Relaxed crystal structures

Cs3Mg2HgBi3 (Pmmn), relaxed in r2SCAN+rVV10:
{"group": "Pmmn", "origin": 2, "cell": {"a": 15, "b": 4.996, "c": 9.029}, "sites": [["Hg", "2a", 0.25, 0.25, -0.0024], ["Mg", "4f", 0.5835, 0.25, 0.0021], ["Bi", "4f", 0.0801, 0.25, 0.8113], ["Bi", "2b", 0.25, 0.75, 0.1878], ["Cs", "4f", 0.0862, 0.25, 0.3535], ["Cs", "2b", 0.25, 0.75, 0.6541]]}

CsMgBi (P63/mmc), relaxed in r2SCAN+rVV10:
{"group": "P6_3/mmc", "cell": {"a": 4.939, "c": 12.034}, "sites": [["Cs", "2a", 0, 0, 0], ["Mg", "2d", "1/3", "2/3", 0.75], ["Bi", "2c", "1/3", "2/3", 0.25]]}

Rb3Mg2HgBi3 (Pmmn), relaxed in r2SCAN+rVV10:
{"group": "Pmmn", "origin": 2, "cell": {"a": 14.807, "b": 4.932, "c": 8.66}, "sites": [["Hg", "2a", 0.25, 0.25, -0.0003], ["Mg", "4f", 0.5841, 0.25, 0.0012], ["Bi", "4f", 0.0802, 0.25, 0.8002], ["Bi", "2b", 0.25, 0.75, 0.2032], ["Rb", "4f", 0.0852, 0.25, 0.3494], ["Rb", "2b", 0.25, 0.75, 0.6601]]}

Cs3BaMg2Bi3 (Pmmn), relaxed in r2SCAN+rVV10:
{"group": "Pmmn", "origin": 2, "cell": {"a": 16.414, "b": 5.297, "c": 8.884}, "sites": [["Ba", "2a", 0.25, 0.25, -0.0108], ["Mg", "4f", 0.5798, 0.25, -0.0019], ["Bi", "4f", 0.0681, 0.25, 0.8121], ["Bi", "2b", 0.25, 0.75, 0.2093], ["Cs", "4f", 0.083, 0.25, 0.3568], ["Cs", "2b", 0.25, 0.75, 0.6447]]}

CsMg2AuBi2 (I4/mmm), relaxed in r2SCAN+rVV10:
{"group": "I4/mmm", "cell": {"a": 5.024, "c": 16.767}, "sites": [["Cs", "2a", 0, 0, 0], ["Au", "2b", 0, 0, 0.5], ["Mg", "4d", 0, 0.5, 0.25], ["Bi", "4e", 0, 0, 0.3402]]}

Cs3Mg2ZnBi3 (Pmmn), relaxed in r2SCAN+rVV10:
{"group": "Pmmn", "origin": 2, "cell": {"a": 14.794, "b": 4.933, "c": 8.982}, "sites": [["Zn", "2a", 0.25, 0.25, -0.005], ["Mg", "4f", 0.5827, 0.25, 0.002], ["Bi", "4f", 0.0867, 0.25, 0.816], ["Bi", "2b", 0.25, 0.75, 0.1762], ["Cs", "4f", 0.0857, 0.25, 0.3528], ["Cs", "2b", 0.25, 0.75, 0.646]]}

Cs3Mg2ZnBi3 (Cmme), relaxed in r2SCAN+rVV10:
{"group": "Cmme", "cell": {"a": 6.998, "b": 20.941, "c": 8.963}, "sites": [["Zn", "4a", 0.25, 0, 0], ["Mg", "8j", 0.25, 0.1654, 0], ["Bi", "8m", 0, 0.0791, 0.8219], ["Bi", "4g", 0, 0.25, 0.1857], ["Cs", "8m", 0, 0.0813, 0.3508], ["Cs", "4g", 0, 0.25, 0.6432]]}

CsMgInBi2 (I-4m2), relaxed in r2SCAN+rVV10:
{"group": "I-4m2", "cell": {"a": 4.714, "c": 16.1}, "sites": [["Cs", "2a", 0, 0, 0], ["Mg", "2c", 0, 0.5, 0.25], ["In", "2d", 0, 0.5, 0.75], ["Bi", "4e", 0, 0, 0.3644]]}

Rb3Mg2PbBi3 (Pmmn), relaxed in r2SCAN+rVV10:
{"group": "Pmmn", "origin": 2, "cell": {"a": 15.974, "b": 4.999, "c": 8.511}, "sites": [["Pb", "2a", 0.25, 0.25, -0.0199], ["Mg", "4f", 0.58, 0.25, 0.004], ["Bi", "4f", 0.0694, 0.25, 0.7974], ["Bi", "2b", 0.25, 0.75, 0.2014], ["Rb", "4f", 0.0865, 0.25, 0.3491], ["Rb", "2b", 0.25, 0.75, 0.6599]]}

Rb3Mg2PbBi3 (Cmme), relaxed in r2SCAN+rVV10:
{"group": "Cmme", "cell": {"a": 7.217, "b": 21.851, "c": 8.58}, "sites": [["Pb", "4a", 0.25, 0, 0], ["Mg", "8j", 0.25, 0.1715, 0], ["Bi", "8m", 0, 0.0941, 0.7925], ["Bi", "4g", 0, 0.25, 0.1944], ["Rb", "8m", 0, 0.0825, 0.3419], ["Rb", "4g", 0, 0.25, 0.6398]]}

Rb3Mg2PbBi3 (P2/c), relaxed in r2SCAN+rVV10:
{"group": "P2/c", "cell": {"a": 11.308, "b": 8.565, "c": 7.228, "beta": 105.28}, "sites": [["Pb", "2e", 0, 0.0119, 0.25], ["Mg", "4g", 0.3428, -0.0016, 0.4331], ["Bi", "4g", 0.1877, 0.7936, 0.1161], ["Bi", "2f", 0.5, 0.195, 0.25], ["Rb", "4g", 0.1649, 0.3424, 0.0995], ["Rb", "2f", 0.5, 0.641, 0.25]]}

K3Mg2PbBi3 (P2/c), relaxed in r2SCAN+rVV10:
{"group": "P2/c", "cell": {"a": 11.189, "b": 8.333, "c": 7.093, "beta": 105.99}, "sites": [["Pb", "2e", 0, 0.0084, 0.25], ["Mg", "4g", 0.3424, -0.0011, 0.4299], ["Bi", "4g", 0.1888, 0.7808, 0.1107], ["Bi", "2f", 0.5, 0.2046, 0.25], ["K", "4g", 0.1661, 0.3417, 0.0956], ["K", "2f", 0.5, 0.6418, 0.25]]}

Rb3Mg2HgBi3 (Cmme), relaxed in r2SCAN+rVV10:
{"group": "Cmme", "cell": {"a": 7.025, "b": 20.946, "c": 8.627}, "sites": [["Hg", "4a", 0.25, 0, 0], ["Mg", "8j", 0.25, 0.1673, 0], ["Bi", "8m", 0, 0.0863, 0.7977], ["Bi", "4g", 0, 0.25, 0.1974], ["Rb", "8m", 0, 0.0793, 0.3389], ["Rb", "4g", 0, 0.25, 0.6428]]}

Rb3Mg2HgBi3 (Cmme), relaxed in r2SCAN+rVV10:
{"group": "Cmme", "cell": {"a": 7.109, "b": 21.832, "c": 8.621}, "sites": [["Hg", "4c", 0, 0, 0], ["Mg", "8j", 0.25, 0.1703, 0], ["Bi", "8m", 0, 0.0962, 0.7901], ["Bi", "4g", 0, 0.25, 0.1955], ["Rb", "8m", 0, 0.0825, 0.3441], ["Rb", "4g", 0, 0.25, 0.644]]}
